Relaxed structures: PtSr on amorphous SiO2

The learned potential PET-MAD made the oxide and the electrode by melting and quenching. DFT then relaxed the atoms toward forces of 0.1 eV/Å.

A periodic stack of oxide and electrode (O68Pt17Si34Sr17), relaxed in r2SCAN:
136
Lattice="10.5 0 0 0 10.5 0 0 0 23.7349" pbc="T T T"
O 2.059 3.683 0.014
O 4.327 2.307 0.174
Si 2.561 7.854 0.248
O 6.764 8.279 0.313
O 2.113 6.294 0.396
O 9.161 9.559 0.391
Si 5.359 9.094 0.493
O 8.714 3.746 0.557
Si 3.133 2.996 0.976
Si 8.15 8.54 1.111
O 6.819 1.976 1.182
O 8.955 7.141 1.421
O 2.166 8.712 1.565
Si 8.191 2.677 1.696
O 2.334 1.872 1.826
O 3.757 4.078 2.002
O 9.307 1.522 2.076
O 5.119 9.366 2.078
O 7.701 9.087 2.575
Si 9.131 6.637 2.929
O 0.365 9.873 2.971
O 7.842 3.395 3.134
Si 1.902 9.238 3.077
Si 6.236 9.446 3.231
Si 10.058 0.753 3.3
O 10.066 5.307 3.294
Si 2.253 1.622 3.416
O 2.732 0.068 3.631
Si 3.925 4.064 3.605
O 7.7 6.416 3.691
O 6.484 0.458 3.784
O 0.715 1.719 3.95
O 5.389 3.544 3.998
O 10.028 7.547 4.002
O 3.613 5.552 4.116
O 2.339 8.012 4.064
O 2.993 2.836 4.199
Si 6.905 3.434 4.46
O 5.775 8.527 4.453
O 9.076 0.541 4.575
Si 10.466 6.108 4.712
Si 7.51 0.63 5.036
Si 2.829 6.722 4.979
O 1.404 5.901 5.325
Si 7.749 6.138 5.302
O 7.255 2.187 5.477
O 7.105 4.665 5.516
O 9.301 5.856 5.83
Si 6.067 8.7 6.11
O 7.279 9.95 6.086
O 7.16 7.304 6.222
O 3.498 6.947 6.374
Sr 0.548 0.78 6.862
Sr 2.521 4.911 7.808
Sr 8.27 3.577 7.926
Sr 8.443 7.887 8.342
Sr 3.927 8.359 8.383
Pt 0.747 9.141 9.007
Pt 0.429 2.959 9.056
Pt 9.396 0.608 9.232
Pt 1.469 6.716 9.685
Pt 9.788 5.259 9.909
Pt 7.153 10.272 10.066
Pt 4.453 5.69 10.223
Pt 7.136 5.401 10.285
Sr 5.491 2.622 10.462
Pt 6.152 7.87 10.636
Sr 1.776 0.779 10.658
Pt 4.683 10.263 10.978
Sr 9.463 8.219 11.463
Sr 8.964 2.383 11.693
Sr 1.911 4.476 11.863
Sr 3.142 7.891 11.857
Pt 9.116 5.362 12.522
Pt 3.773 1.446 12.969
Sr 6.077 5.375 13.082
Sr 6.721 9.947 13.12
Pt 6.194 2.312 13.482
Pt 1.201 1.511 13.573
Pt 9.996 10.025 13.763
Pt 0 3.792 14.05
Pt 3.024 6.354 14.293
Sr 0.04 6.819 14.826
Sr 2.829 9.864 15.167
Sr 8.772 1.893 15.382
Sr 2.955 3.252 15.423
O 3.197 0.972 16.835
Si 4.886 9.092 17.727
O 8.067 0.998 17.801
O 5.063 5.131 17.988
O 10.208 9.776 17.955
O 3.296 3.147 18.105
O 5.816 0.011 18.157
O 5.926 2.718 18.248
Si 3.046 1.512 18.303
O 5.813 7.731 18.272
Si 6.625 1.315 18.616
Si 4.709 3.713 18.701
Si 8.838 10.346 18.688
O 1.558 1.143 18.857
Si 5.489 6.353 18.998
O 3.875 9.182 19.12
Si 0.59 10.435 19.213
O 7.839 9.235 19.297
O 4.018 1.198 19.607
O 9.728 0.574 19.875
O 6.722 5.678 19.915
O 4.209 6.478 20.034
O 7.283 1.561 20.122
O 1.18 9.274 20.165
O 4.441 3.907 20.294
Si 4.229 10.22 20.3
Si 7.125 9.084 20.773
O 5.755 9.982 20.868
Si 4.089 5.273 21.12
O 6.626 7.677 21.335
Si 6.727 6.083 21.515
O 3.148 10.203 21.549
Si 7.754 2.114 21.575
O 8.679 3.452 21.579
O 8.422 9.35 21.704
Si 1.659 9.564 21.693
O 2.611 5.261 21.776
O 5.333 5.504 22.169
O 6.356 2.339 22.364
O 0.434 10.418 22.364
O 7.981 5.685 22.474
O 8.623 1.183 22.59
O 1.767 8.269 22.636
Si 9.341 10.251 22.66
Si 9.014 4.463 22.824
O 0.057 5.021 22.801
Si 1.667 5.102 23.095
O 5.564 0.055 23.565
Si 5.779 1.658 23.704
O 4.141 8.17 23.707

A periodic stack of oxide and electrode (O68Pt17Si34Sr17), relaxed in r2SCAN:
136
Lattice="10.5 0 0 0 10.5 0 0 0 24.5645" pbc="T T T"
O 3.715 0.848 0.138
O 1.377 6.616 0.214
O 2.703 4.313 0.638
O 5.189 9.229 0.889
Si 6.577 8.431 1.125
O 9.919 8.235 1.211
Si 4.23 10.426 1.34
Si 0.475 7.043 1.506
O 7.7 9.507 1.595
O 1.67 2.061 1.852
O 10.245 5.64 1.925
O 9.956 0.343 1.98
Si 2.554 3.438 2.002
O 2.881 9.773 1.965
Si 9.211 9.387 2.144
O 6.381 7.208 2.163
O 5.097 0.838 2.371
Si 0.292 1.578 2.631
O 3.98 3.178 2.731
O 3.857 7.427 2.722
O 1.35 7.676 2.727
O 9.981 3.014 2.764
Si 0.083 4.51 3.035
Si 2.718 8.511 2.97
O 1.727 4.343 3.103
Si 5.312 7.148 3.437
Si 4.843 1.985 3.47
O 9.142 8.87 3.681
O 0.684 1.002 4.099
O 6.177 2.579 4.162
O 5.159 5.867 4.331
O 5.637 8.511 4.278
O 10.184 5.129 4.442
O 2.756 9.206 4.448
O 3.79 1.343 4.557
O 7.605 4.8 5.023
Sr 3.425 4.683 5.322
Si 8.896 8.753 5.288
Si 3.373 10.458 5.305
Si 6.77 3.42 5.486
Si 9.011 5.462 5.495
Si 0.474 0.616 5.661
O 9.006 7.116 5.708
O 7.481 9.313 5.829
Si 5.876 8.669 5.927
O 10.106 9.739 5.893
O 2.037 0.352 6.245
O 4.61 9.921 6.199
O 7.895 2.557 6.335
O 10.458 1.962 6.397
O 5.521 3.775 6.404
O 9.421 4.61 6.829
Si 9.28 2.886 7.273
Sr 5.812 5.895 7.604
Sr 2.822 8.431 7.854
Sr 2.038 2.475 8.371
Pt 2.708 5.465 8.376
Sr 10.104 5.732 8.957
Sr 6.585 2.389 9.356
Pt 9.594 2.647 9.502
Pt 4.508 7.132 9.92
Pt 4.404 4.248 10.068
Pt 1.857 7.334 10.527
Pt 6.751 5.608 10.561
Sr 7.377 8.478 11.094
Sr 0.222 9.919 11.38
Sr 3.881 10.09 11.386
Pt 8.843 4.197 11.551
Sr 1.775 4.252 11.587
Pt 9.955 6.672 11.748
Pt 8.407 1.637 11.773
Sr 4.456 6.743 12.643
Pt 6.5 0.277 12.881
Sr 5.836 3.387 12.885
Pt 7.605 6.02 13.196
Pt 1.574 6.68 13.459
Pt 1.845 9.425 13.848
Pt 9.74 8.294 13.913
Pt 7.099 8.498 14.066
Pt 4.523 9.336 14.142
Pt 3.097 4.645 14.308
Sr 10.016 4.705 14.468
Sr 9.274 0.583 14.598
Sr 2.813 1.566 14.985
Sr 5.655 6.533 15.751
O 0.406 2.119 15.955
Sr 1.109 7.756 16.173
Si 0.721 2.208 17.512
O 2.388 2.382 17.697
Si 10.096 4.96 17.787
O 8.388 4.879 18.029
O 0.328 0.761 18.232
O 4.844 1.436 18.228
O 0.045 3.435 18.316
O 5.91 6.158 18.292
Si 3.687 2.582 18.622
O 10.474 8.571 18.589
O 4.281 4.088 18.69
Si 7.428 5.755 18.951
O 0.061 5.961 19.129
O 8.233 7.11 19.344
Si 0.149 10.08 19.291
Si 5.137 5.221 19.471
Si 9.854 7.336 19.542
Si 4.739 0.818 19.756
O 4.07 9.849 19.928
O 6.619 4.876 20.115
O 3.582 1.962 20.153
O 9.273 10.201 20.169
O 1.446 9.993 20.263
O 4.175 5.928 20.54
O 6.106 0.911 20.612
Si 2.829 9.561 20.967
O 10.032 7.91 21.075
O 2.802 7.99 21.357
Si 9.105 9.209 21.472
O 7.644 8.574 21.713
O 10.327 2.241 21.755
Si 3.834 6.837 21.852
Si 6.245 1.024 22.238
O 5.206 7.569 22.315
O 3.11 10.422 22.301
O 7.722 1.614 22.611
O 4.942 1.885 22.71
O 9.528 10.213 22.693
Si 9.331 1.346 22.76
Si 6.438 8.507 22.794
O 6.012 10.072 22.922
Si 0.731 2.789 23.048
O 3.149 5.898 23.001
O 2.253 2.249 23.062
Si 3.502 1.235 23.163
O 0.909 4.39 23.309
O 10.138 2.009 24.061
Si 2.046 5.312 24.062
O 6.975 7.915 24.196

A periodic stack of oxide and electrode (O68Pt17Si34Sr17), relaxed in r2SCAN:
136
Lattice="10.5 0 0 0 10.5 0 0 0 24.977" pbc="T T T"
Si 1.517 9.243 0.166
O 1.352 5.291 0.491
Si 0.247 6.494 0.532
O 1.062 7.853 0.814
O 3.839 4.37 1.02
Si 4.045 2.747 1.082
O 5.898 8.185 1.06
Si 1.35 1.383 1.319
O 1.689 10.301 1.372
O 2.676 2.186 1.739
O 9.58 6.385 1.65
O 5.326 2.233 1.923
O 6.716 10.415 2.241
O 0.103 1.705 2.298
Si 6.382 8.831 2.463
Si 6.183 1.295 2.937
O 7.739 8.011 2.891
Si 8.905 6.887 3.037
O 7.4 2.124 3.592
O 5.16 8.787 3.569
Si 0.116 2.14 3.841
O 8.299 5.553 3.764
O 10.294 3.735 3.939
O 10.114 7.402 4.002
O 5.269 0.81 4.193
O 1.584 1.804 4.386
Si 9.136 4.567 4.726
Si 4.706 9.878 4.721
O 9.57 1.372 4.832
O 3.141 10.274 5.04
Si 7.956 1.902 5.174
O 3.986 5.033 5.219
O 1.735 6.669 5.442
Si 0.131 6.976 5.493
Si 2.448 1.161 5.593
O 8.294 3.516 5.601
O 9.934 5.486 5.843
O 3.583 2.321 5.915
Si 3.067 6.082 6.126
O 5.356 9.436 6.127
Si 3.965 3.837 6.373
O 10.116 7.961 6.607
O 1.547 1.007 6.907
O 3.913 7.214 6.875
Sr 9.84 10.285 6.998
O 2.699 4.747 7.16
O 5.179 3.705 7.37
Si 5.26 8.249 7.431
Sr 5.901 1.294 7.544
Sr 0.288 3.489 7.463
Sr 8.529 6.983 8.309
Sr 4.629 5.297 9.145
Pt 4.989 9.491 9.346
Sr 2.245 0.545 9.392
Pt 7.675 10.18 9.429
Pt 9.707 1.491 9.614
Pt 9.193 4.079 9.814
Pt 10.205 9.272 9.855
Pt 7.063 5.288 10.784
Pt 3.987 2.704 11.219
Sr 7 2.223 11.301
Sr 6.653 8.088 11.336
Sr 1.174 3.504 11.561
Pt 4.747 0.143 11.735
Sr 2.646 8.335 11.898
Pt 4.554 5.187 12.165
Sr 9.534 6.13 12.269
Sr 9.823 0.039 12.404
Pt 2.541 0.884 12.821
Pt 6.769 4.477 13.398
Pt 2.31 5.771 13.355
Pt 6.565 9.927 13.475
Pt 9.083 3.403 13.679
Pt 8.651 8.49 14.143
Pt 0.747 2.114 14.178
Sr 3.947 3.109 14.266
Pt 0.599 7.546 14.274
Sr 6.098 6.963 14.756
Sr 7.502 1.555 15.39
Sr 0.318 4.838 15.724
Sr 1.063 10.06 15.677
O 6.553 2.103 17.463
Si 9.528 0.844 17.693
O 10.261 2.398 17.953
O 0.245 10.168 18.228
O 0.375 7.421 18.548
O 0.808 4.751 18.589
Si 6.824 1.31 18.791
O 8.395 0.798 18.904
O 5.837 10.463 18.871
Si 0.131 3.328 19.193
Si 0.238 8.915 19.266
Si 0.952 6.169 19.43
O 2.482 6.584 19.801
O 4.157 8.671 19.97
O 9.324 8.876 19.999
O 6.56 2.079 20.239
O 1.183 2.553 20.163
O 9.395 3.824 20.15
Si 5.434 9.646 20.201
O 1.527 8.973 20.276
Si 2.813 8.002 20.568
O 6.706 8.71 20.607
O 0.119 5.984 20.816
Si 8.218 8.911 21.145
O 5.073 0.244 21.36
Si 9.822 4.707 21.465
Si 5.807 1.698 21.608
Si 1.063 2.417 21.778
O 4.839 2.928 22.038
O 8.297 10.293 21.955
O 2.982 7.684 22.141
O 8.589 7.739 22.162
O 0.158 1.177 22.267
O 0.366 3.795 22.313
O 2.492 2.096 22.409
O 8.608 5.189 22.415
O 6.683 1.493 22.966
Si 3.662 2.915 23.138
Si 8.622 6.591 23.259
Si 7.719 0.336 23.362
O 3.045 4.36 23.519
O 5.206 8.125 23.457
Si 3.626 7.881 23.608
Si 10.455 0.805 23.825
O 10.017 6.586 24.073
O 0.377 9.765 24.11
O 8.909 1.011 24.215
O 7.17 9.596 24.239
O 7.386 6.885 24.271
O 2.912 9.129 24.34
O 4.151 2.216 24.524
Si 6.431 8.189 24.505
O 3.441 6.629 24.603
O 0.868 1.749 24.789
Si 2.893 5.161 24.925

A periodic stack of oxide and electrode (O68Pt17Si34Sr17), relaxed in r2SCAN:
136
Lattice="10.5 0 0 0 10.5 0 0 0 24.4689" pbc="T T T"
Si 1.895 1.785 0.034
O 3.881 8.293 0.235
Si 7.765 3.416 0.341
O 6.462 4.383 0.46
O 0.541 2.315 0.762
O 9.095 4.167 0.88
Si 5.018 4.955 0.912
O 3.13 1.852 1.064
O 8.604 8.489 1.164
O 7.528 2.096 1.289
O 1.145 4.789 1.414
Si 10.494 3.648 1.489
O 5.024 6.401 1.684
Si 3.963 7.646 1.724
O 4.427 3.959 2.07
O 2.538 6.973 2.172
Si 3.965 2.42 2.308
Si 1.241 6.051 2.428
O 10.35 6.847 2.352
O 5.275 1.493 2.509
Si 9.407 8.159 2.523
Si 6.872 1.691 2.713
O 4.378 8.787 2.801
O 10.411 9.377 2.9
O 10.239 3.383 3.073
O 7.486 0.367 3.454
O 3.062 2.496 3.651
O 8.319 7.965 3.673
O 7.106 2.908 3.795
O 1.377 5.316 3.908
O 1.495 0.496 4.18
Si 0.292 4.156 4.388
O 7.074 5.887 4.401
Si 4.486 8.871 4.443
Si 0.375 9.841 4.385
Si 2.091 1.856 4.79
O 5.686 7.829 4.835
Si 7.339 7.598 4.933
Si 8.018 0.072 4.99
Sr 4.06 5.669 4.959
O 3.211 8.078 5.007
O 9.625 0.112 5.09
O 4.726 10.353 5.074
O 9.575 4.827 5.189
O 1.056 3.021 5.251
O 0.746 8.591 5.314
Si 6.833 2.698 5.381
Si 8.07 5.311 5.539
O 5.249 2.464 5.625
O 7.535 9.188 5.682
O 7.557 1.348 5.908
O 2.925 1.5 6.127
Si 4.499 1.077 6.179
O 7.339 3.997 6.231
O 8.137 6.805 6.266
Si 2.026 7.836 6.309
O 4.961 0.801 7.664
Sr 9.614 8.602 7.658
Sr 5.388 8.963 8.323
Pt 2.167 8.681 8.354
Sr 6.221 2.784 8.902
Sr 2.558 1.071 9.216
Sr 2.268 5.892 9.289
Pt 8.202 8.754 10.337
Pt 0.449 8.777 10.511
Pt 4.106 3.669 10.634
Pt 3.168 8.948 10.815
Pt 5.743 9.41 11.161
Sr 9.158 6.073 11.318
Sr 8.868 0.921 11.409
Sr 5.271 6.438 11.432
Pt 6.998 3.571 11.758
Pt 1.801 7.034 12.245
Pt 1.608 0.035 12.301
Sr 4.64 1.348 12.357
Sr 1.65 3.46 12.442
Pt 7.347 8.24 12.885
Pt 5.002 4.293 13.318
Pt 9.131 3.642 13.379
Pt 10.4 1.387 13.886
Pt 0.197 5.727 13.912
Sr 10.137 8.769 13.923
Sr 3.726 8.677 13.987
Pt 2.876 5.6 14.277
Pt 2.46 1.065 14.538
Sr 7.39 5.789 14.777
Sr 7.079 2.299 15.05
Pt 3.721 3.21 15.287
Sr 0.652 3.621 16.022
O 7.085 4.215 16.686
Si 4.088 2.131 17.232
Sr 3.73 5.386 17.319
Si 6.729 3.688 18.142
O 5.161 3.196 18.242
O 2.747 1.948 18.272
O 1.829 4.414 18.345
O 7.82 2.476 18.507
O 0.02 2.581 18.51
Si 1.633 2.947 18.916
O 9.384 0.411 19.349
Si 9.178 2.03 19.265
O 6.864 4.918 19.275
O 0.416 8.642 19.421
O 8.985 6.516 19.481
Si 10.014 7.513 20.227
Si 7.731 5.817 20.286
Si 10.158 9.868 20.282
O 1.603 2.643 20.522
O 8.991 2.48 20.811
O 6.919 7.049 20.999
O 9.186 8.735 20.996
O 0.353 6.64 21.305
O 0.518 0.08 21.48
O 8.308 4.931 21.509
O 2.624 4.622 21.771
Si 1.567 3.4 21.918
Si 8.989 3.554 22.002
O 5.244 8.866 22.239
Si 6.591 7.886 22.339
O 0.051 3.805 22.375
O 3.527 6.924 22.398
O 1.357 8.503 22.849
Si 0.607 7.067 22.852
Si 2.952 5.561 23.023
Si 0.746 9.984 22.988
O 7.659 8.755 23.136
O 2.205 2.63 23.182
O 8.111 3.021 23.274
Si 4.504 7.841 23.276
O 5.872 6.924 23.481
O 1.518 6.003 23.642
O 9.717 7.226 23.652
O 9.846 9.903 23.79
O 1.742 0.286 23.953
Si 8.943 8.595 24.065
O 3.939 4.97 24.164

A periodic stack of oxide and electrode (O68Pt17Si34Sr17), relaxed in r2SCAN:
136
Lattice="10.5 0 0 0 10.5 0 0 0 24.5255" pbc="T T T"
Si 0.728 6.229 0.033
O 1.306 2.072 0.294
Si 0.316 3.36 0.495
O 4.869 8.19 0.584
O 7.454 9.734 0.579
O 0.875 10.031 0.834
O 0.812 4.839 0.884
O 0.519 7.414 1.13
Si 5.545 5.322 1.176
O 6.878 6.328 1.408
O 9.739 2.968 1.674
O 4.168 6.024 1.677
Si 1.192 8.738 1.752
Si 4.171 7.651 1.928
O 2.723 8.353 2.043
Si 7.551 10.024 2.155
O 6.122 4.299 2.347
O 9.021 0.205 2.451
O 6.299 0.501 2.528
Si 7.227 5.453 2.755
O 8.732 4.977 3.018
Si 9.537 3.589 3.148
O 7.457 8.718 3.132
O 0.554 9.176 3.207
O 4.958 7.976 3.292
Si 10.303 0.11 3.431
O 0.864 1.358 3.435
O 0.465 3.982 3.82
Si 5.928 0.878 4.068
O 6.824 6.3 4.06
Si 6.387 7.918 4.094
O 5.325 2.356 4.224
O 8.815 2.63 4.241
O 2.817 3.026 4.197
Si 1.274 2.66 4.429
O 7.34 0.64 4.83
O 4.954 10.365 4.857
O 9.773 0.158 4.994
Si 4.093 2.822 5.2
Si 8.67 1.386 5.291
Sr 0.289 6.192 5.608
O 6.443 8.158 5.656
O 0.79 2.393 5.917
O 4.462 4.038 6.127
O 3.603 1.542 6.175
Sr 1.496 0.083 6.452
Si 4.701 0.216 6.512
Sr 6.132 5.714 6.524
O 8.617 1.542 6.887
O 5.949 1.275 7.004
Sr 8.092 9.203 7.142
Si 7.238 1.725 8.085
Pt 9.097 6.225 8.093
Sr 10.426 3.241 8.21
Pt 1.316 6.003 8.271
Sr 4.17 2.817 8.422
Pt 0.359 8.467 8.405
Pt 7.391 3.987 8.624
Sr 3.562 8.339 8.762
Pt 1.513 0.305 9.283
Pt 5.379 5.436 9.535
Pt 6.904 0.316 9.827
Pt 2.83 4.898 10.05
Sr 7.423 7.383 10.369
Pt 1.618 2.645 10.61
Sr 9.667 0.134 10.807
Sr 0.585 6.798 11.123
Pt 5.263 9.218 11.216
Pt 4.121 6.838 11.37
Sr 7.205 3.181 11.493
Sr 2.88 0.054 12.074
Pt 10.308 3.675 12.323
Pt 7.221 10.465 12.498
Pt 8.669 5.745 12.699
Sr 2.759 4.412 13.013
Pt 8.769 8.425 12.976
Pt 2.68 7.563 13.388
Pt 0.652 9.21 13.646
Sr 5.981 7.466 13.713
Sr 9.557 1.323 14.223
Sr 10.386 6.455 14.868
Sr 2.589 8.827 16.225
O 0.364 5.264 17
O 8.45 4.196 17.096
O 0.472 2.751 17.475
Si 10.026 4.052 17.635
Si 1.445 6.354 17.858
O 2.675 8.863 18.548
Si 8.035 4.745 18.635
O 2.03 0.877 18.656
O 2.447 5.246 18.659
O 8.14 6.366 18.736
Si 0.904 2.005 18.881
O 9.162 8.803 18.871
O 9.995 1.174 19.119
O 0.333 6.77 19.056
O 6.67 4.128 19.2
O 9.492 4.19 19.206
Si 9.355 7.262 19.428
Si 2.126 9.957 19.51
Si 9.645 10.162 19.662
O 1.557 3.117 19.914
O 4.181 3.629 20.011
Si 2.682 4.344 19.974
O 0.611 9.722 20.201
Si 5.756 3.437 20.376
O 8.274 10.452 20.488
O 6.303 1.889 20.578
O 2.971 10.217 20.889
O 9.137 7.096 21.032
Si 7.564 1.14 21.308
O 2.567 5.355 21.281
O 8.707 2.257 21.658
O 6.053 4.205 21.752
O 1.916 8.008 21.92
Si 2.361 9.568 22.233
Si 2.688 6.611 22.306
O 4.231 7.03 22.64
Si 8.833 6.984 22.612
O 7.233 0.466 22.755
O 1.24 0.067 22.875
O 7.622 5.927 22.906
O 6.09 8.748 22.958
Si 6.763 4.571 23.14
O 8.598 8.519 23.113
Si 8.953 2.505 23.235
O 3.533 9.482 23.351
O 10.07 6.392 23.465
Si 4.662 8.336 23.515
Si 7.387 9.521 23.508
O 10.131 3.56 23.559
O 7.607 3.296 23.737
O 2.128 6.227 23.778
O 9.563 1.121 23.943
Si 0.634 0.682 24.237
O 5.541 4.801 24.198

A periodic stack of oxide and electrode (O68Pt17Si34Sr17), relaxed in r2SCAN:
136
Lattice="10.5 0 0 0 10.5 0 0 0 23.0507" pbc="T T T"
O 6.121 4.039 -0.002
Si 6.651 5.504 0.426
O 9.177 3.567 0.453
Si 3.886 6.678 0.474
O 5.596 10.063 0.615
O 3.201 5.204 0.662
O 5.452 6.522 0.651
O 8.197 10.279 0.711
Si 4.336 0.547 0.964
O 1.188 3.45 1.12
Si 0.361 7.635 1.067
O 0.875 6.102 1.233
O 9.242 7.637 1.157
Si 10.2 2.941 1.53
Si 1.873 4.872 1.509
O 3.065 10.187 1.457
O 10.136 1.325 1.632
O 3.399 7.609 1.687
O 7.521 5.646 1.773
Si 8.87 0.374 2.065
O 4.632 1.606 2.165
O 1.09 8.571 2.191
Si 8.369 6.9 2.322
Si 2.677 8.892 2.335
O 7.803 1.406 2.749
O 9.755 3.589 2.948
O 2.226 4.633 3.1
O 9.535 6.237 3.211
O 9.276 9.798 3.192
O 7.536 7.924 3.252
O 6.163 3.365 3.46
Si 4.914 2.273 3.597
O 3.16 9.171 3.874
Si 7.22 2.193 4.006
O 3.522 2.68 4.329
Si 8.263 9.018 4.349
Si 2.298 3.739 4.44
O 3.933 6.772 4.394
Si 9.821 3.566 4.542
O 5.892 1.365 4.634
Si 10.001 6.479 4.71
O 1.097 6.616 4.652
O 0.862 3.031 4.862
O 8.46 2.701 4.992
Si 3.944 8.323 5.059
Si 2.579 6.394 5.229
O 9.245 7.787 5.278
O 9.633 4.977 5.364
O 2.611 4.809 5.664
O 5.099 9.008 5.853
O 2.764 7.726 6.19
Sr 10.319 0.108 7.258
Sr 4.783 0.685 7.303
Sr 7.23 8.096 7.289
Sr 7.735 4.095 7.396
Sr 1.619 4.046 8.062
Sr 2.613 7.904 8.643
Pt 4.989 3.844 8.852
Pt 6.757 1.82 9.122
Pt 10.03 8.127 9.136
Pt 9.453 2.229 9.163
Pt 9.695 5.47 9.196
Pt 1.578 1.434 9.321
Pt 5.549 6.485 9.358
Pt 8.349 10.184 9.414
Pt 5.883 9.162 9.718
Pt 3.563 10.335 10.001
Pt 3.23 5.398 10.102
Sr 7.026 4.262 10.868
Pt 1.011 6.791 11.053
Sr 0.602 9.968 11.248
Sr 8.197 7.416 11.259
Sr 3.678 2.589 11.377
Sr 0.134 3.811 11.525
Sr 6.778 0.589 11.88
Sr 4.048 7.822 11.933
Pt 2.609 5.317 12.657
Pt 8.365 4.977 13.489
Pt 6.484 3.123 13.572
Pt 1.446 3.375 14.164
Pt 4.068 3.748 14.152
Sr 0.431 6.215 14.371
Sr 9.133 2.305 14.969
Sr 6.037 5.923 15.225
Sr 5.234 1.37 15.763
O 7.423 1.382 16.626
O 9.619 2.225 17.549
Si 6.855 8.875 17.53
O 1.999 2.208 17.785
O 6.291 7.244 17.779
Si 8.022 1.902 17.984
O 4.711 2.728 18.119
O 1.498 6.205 18.299
Si 0.48 2.352 18.411
O 7.274 3.305 18.407
O 5.917 9.883 18.688
Si 3.236 2.549 18.807
O 8.059 8.899 18.84
Si 5.822 3.566 19.044
O 5.481 5.137 18.989
O 0.375 3.841 19.081
Si 6.322 6.514 19.221
O 7.946 1.005 19.341
Si 1.561 4.902 19.349
O 2.903 4.008 19.421
O 0.434 1.141 19.463
O 3.276 7.783 19.503
Si 1.785 7.207 19.597
O 7.809 6.039 19.682
Si 7.241 10.052 19.656
O 3.401 1.438 19.949
O 0.821 8.425 19.998
O 5.662 7.449 20.394
O 5.594 3.037 20.572
O 1.621 5.92 20.632
Si 4.227 8.095 20.779
Si 0.356 0.92 21.046
Si 8.58 6.184 21.091
O 4.12 9.68 21.096
O 7.982 3.272 21.22
O 9.161 7.656 21.211
Si 3.331 0.574 21.304
O 9.739 5.054 21.349
Si 10.403 8.632 21.329
O 7.043 9.918 21.291
O 9.88 10.171 21.359
O 1.763 0.407 21.632
O 10.45 2.368 21.647
Si 6.541 2.991 21.886
Si 9.397 3.569 21.896
O 3.619 7.338 22.08
O 7.504 6.038 22.249
O 3.94 1.306 22.626
O 6.67 1.604 22.65
O 0.74 8.246 22.664
Si 6.913 0.023 22.793

A periodic stack of oxide and electrode (O68Pt17Si34Sr17), relaxed in r2SCAN:
136
Lattice="10.5 0 0 0 10.5 0 0 0 24.385" pbc="T T T"
O 2.755 7.516 0.132
Si 7.753 9.202 0.05
O 7.215 7.683 0.218
O 5.686 5.496 0.566
Si 3.816 8.596 0.699
Si 5.486 3.938 0.952
O 9.666 4.038 0.976
O 6.983 3.315 1.054
Si 0.566 4.864 1.154
Si 6.254 6.862 1.226
O 1.862 3.946 1.478
O 4.986 7.822 1.502
O 7.666 9.996 1.452
O 3.15 9.616 1.742
Si 8.44 3.326 1.787
O 8.873 1.794 2.023
O 2.828 1.667 2.203
O 4.493 3.793 2.239
Si 2.956 3.256 2.449
O 0.336 5.882 2.391
O 7.131 6.477 2.536
Si 8.425 0.353 2.588
Si 2.967 0.215 2.894
O 9.712 10.001 3.015
O 8.186 4.1 3.191
Si 7.729 5.554 3.732
O 1.685 10.299 3.769
O 4.2 0.323 3.948
O 7.456 0.595 3.865
Si 0.15 6.392 3.913
O 2.598 3.592 3.987
O 0.537 7.946 3.959
Si 0.318 9.522 4.082
O 9.081 6.219 4.361
O 5.013 7.59 4.493
O 6.518 5.354 4.814
O 1.201 5.639 4.896
Si 2.409 4.616 5.221
O 0.346 1.909 5.259
Si 5.213 6.175 5.328
Si 7.138 0.394 5.429
O 3.852 5.33 5.493
Si 4.255 0.513 5.563
O 10.305 9.861 5.592
O 6.855 9.295 5.707
Si 5.441 8.478 5.83
O 5.75 1.156 5.871
O 2.995 1.35 6.104
Si 10.031 0.83 6.238
O 4.275 9.521 6.227
O 8.389 0.981 6.34
Si 1.583 2.11 6.36
O 1.953 3.692 6.503
O 5.638 7.064 6.691
O 0.618 1.26 7.484
Sr 7.632 7.137 8.377
Sr 6.798 1.101 9.045
Sr 10.347 4.29 9.843
Sr 0.919 0.22 9.966
Pt 5.706 8.724 9.995
Pt 5.781 6.015 10.264
Pt 4.132 0.248 10.42
Sr 3.888 3.323 10.52
Sr 3.067 7.314 10.46
Pt 6.994 3.672 10.807
Pt 8.926 1.839 11.076
Pt 8.356 6.045 11.091
Pt 0.226 6.928 11.642
Sr 8.102 9.022 11.709
Pt 1.021 2.371 12.027
Pt 1.813 4.926 12.264
Sr 6.16 1.58 12.972
Sr 5.595 5.819 13.114
Pt 9.963 0.544 13.159
Sr 9.284 4.075 13.194
Sr 2.982 10.249 13.177
Pt 2.411 7.209 13.43
Pt 3.162 3.076 13.495
Pt 6.979 8.468 14.392
Sr 10.226 8.163 14.499
Pt 4.417 7.884 14.924
Pt 8.126 0.356 15
Sr 0.831 1.562 15.464
Pt 3.976 1.832 15.529
Sr 2.911 5.141 15.541
Pt 5.507 10.273 15.645
O 9.608 7.124 16.785
Sr 6.51 2.37 16.908
Sr 7.718 8.67 17.153
Sr 3.762 8.77 17.545
Si 0.681 9.371 17.542
O 1.146 2.562 18.003
O 0.595 5.224 18.045
Si 10.409 6.74 18.083
O 1.994 10.448 18.206
O 1.131 7.85 18.276
O 9.952 9.73 18.677
Si 0.505 3.828 18.848
Si 1.861 1.377 18.939
O 9.487 3.395 19.144
O 9.367 6.729 19.388
O 3.135 2.16 19.608
O 6.969 3.066 19.649
O 4.099 7.467 19.919
O 8.645 0.951 20.033
O 6.971 7.819 20.015
Si 10.002 0.054 20.062
O 0.773 1.065 20.133
Si 8.494 2.531 20.066
O 1.332 3.938 20.25
O 3.783 4.823 20.26
Si 2.867 3.488 20.54
Si 8.214 6.822 20.501
Si 5.501 7.928 20.738
O 7.43 5.45 20.792
Si 7.013 3.943 21.084
Si 3.829 6.238 21.063
O 5.31 9.396 21.352
O 10.002 9.655 21.378
O 8.364 3.141 21.585
O 5.224 6.707 21.828
O 8.837 7.37 21.888
O 5.727 3.714 21.984
O 3.186 3.044 22.062
O 2.632 6.248 22.147
O 5.011 1.181 22.503
Si 9.845 8.499 22.476
Si 4.645 2.727 22.688
O 0.795 7.908 22.797
Si 5.379 10.146 22.785
Si 1.788 6.816 23.428
O 6.879 10.026 23.354
O 4.365 9.458 23.829
O 9.253 9.109 23.853
O 4.647 3.124 24.233
O 0.923 5.663 24.171
